Relaxed structures: R-3 CrCl3(0001) on P63/mmc MoSe2(0001)

1 cell of CrCl3(0001) on 3 of MoSe2(0001), with [11-20] along [1-100]; the film is strained by −3.7% and −3.7% in the plane and +4.0% along its normal. The learned potential PET-MAD placed the film on the substrate, for up to three pairs of terminations. DFT then relaxed up to 6 Å on each side of the interface, with the rest of the substrate held and the rest of the film rigid, and the same atoms of each slab alone.

The interface (24 Cl, 8 Cr, 12 Mo and 24 Se atoms), relaxed in r2SCAN+rVV10:
68
Lattice="0 5.733 0 -4.9649 -2.8665 0 0 0 60.48" pbc="T T F"
Se -4.96 0.955 6.816
Se -1.65 0.955 6.816
Se -3.305 3.822 6.816
Mo -4.962 -0.956 8.471
Mo -3.307 1.91 8.471
Mo -1.652 4.777 8.471
Se -4.963 0.954 10.12
Se -1.653 0.954 10.12
Se -3.308 3.821 10.12
Se -1.655 -0.956 13.405
Se -3.31 1.911 13.405
Se 0 1.911 13.405
Mo -3.31 -1.911 15.064
Mo -1.655 0.955 15.064
Mo 0 3.822 15.064
Se -1.655 -0.956 16.723
Se -3.31 1.911 16.723
Se 0 1.911 16.723
Se -3.31 -1.911 19.967
Se -1.655 0.955 19.967
Se 0 3.822 19.967
Mo -1.655 -0.956 21.627
Mo -3.31 1.911 21.627
Mo 0 1.911 21.627
Se -3.31 -1.911 23.286
Se -1.655 0.955 23.286
Se 0 3.822 23.286
Se -4.945 -2.783 26.518
Se -3.29 0.084 26.518
Se -1.635 2.95 26.517
Mo -4.946 -0.871 28.171
Mo -1.635 -0.872 28.171
Mo -3.29 1.996 28.171
Se -4.945 -2.782 29.824
Se -3.29 0.085 29.824
Se -1.635 2.951 29.829
Cl -4.87 -0.87 33.024
Cl -1.622 -0.765 33.024
Cl -3.336 1.996 33.024
Cr -4.931 -2.746 34.392
Cr -3.276 0.12 34.395
Cl -3.338 -1.757 35.763
Cl -1.619 1.006 35.763
Cl -4.87 1.113 35.764
Cl -1.712 -0.89 38.908
Cl -4.933 -0.725 38.908
Cl -3.18 1.982 38.908
Cr -3.275 0.122 40.291
Cr -1.62 2.989 40.296
Cl -3.183 -1.732 41.679
Cl -4.927 0.97 41.679
Cl -1.715 1.129 41.679
Cl -0.057 1.976 44.874
Cl -3.278 2.141 44.874
Cl -1.525 4.848 44.874
Cr -4.93 -2.744 46.262
Cr -1.62 2.989 46.257
Cl -1.528 1.134 47.645
Cl -3.272 3.836 47.645
Cl -0.06 3.996 47.645
Cl -4.835 -0.885 50.84
Cl -1.623 -0.725 50.84
Cl -3.367 1.976 50.84
Cr -4.93 -2.744 52.223
Cr -3.275 0.122 52.228
Cl -3.37 -1.737 53.611
Cl -1.617 0.969 53.611
Cl -4.838 1.134 53.611

The strained slab of R-3 CrCl3(0001) alone (24 Cl and 8 Cr atoms), relaxed in r2SCAN+rVV10:
32
Lattice="0 5.733 0 -4.9649 -2.8665 0 0 0 34.56" pbc="T T F"
Cl -4.865 -0.869 6.97
Cl -1.621 -0.759 6.97
Cl -3.338 1.996 6.971
Cr -4.93 -2.744 8.341
Cr -3.275 0.122 8.344
Cl -3.338 -1.754 9.714
Cl -1.619 1.006 9.714
Cl -4.87 1.115 9.713
Cl -1.712 -0.89 12.912
Cl -4.933 -0.725 12.912
Cl -3.18 1.982 12.912
Cr -3.275 0.122 14.294
Cr -1.62 2.989 14.3
Cl -3.183 -1.732 15.682
Cl -4.927 0.97 15.682
Cl -1.716 1.129 15.682
Cl -0.058 1.977 18.878
Cl -3.278 2.141 18.878
Cl -1.525 4.848 18.878
Cr -4.93 -2.744 20.265
Cr -1.62 2.989 20.26
Cl -1.528 1.134 21.648
Cl -3.272 3.836 21.648
Cl -0.06 3.996 21.648
Cl -4.835 -0.885 24.844
Cl -1.623 -0.725 24.844
Cl -3.368 1.977 24.844
Cr -4.93 -2.744 26.227
Cr -3.275 0.122 26.232
Cl -3.371 -1.737 27.614
Cl -1.617 0.97 27.614
Cl -4.838 1.134 27.614
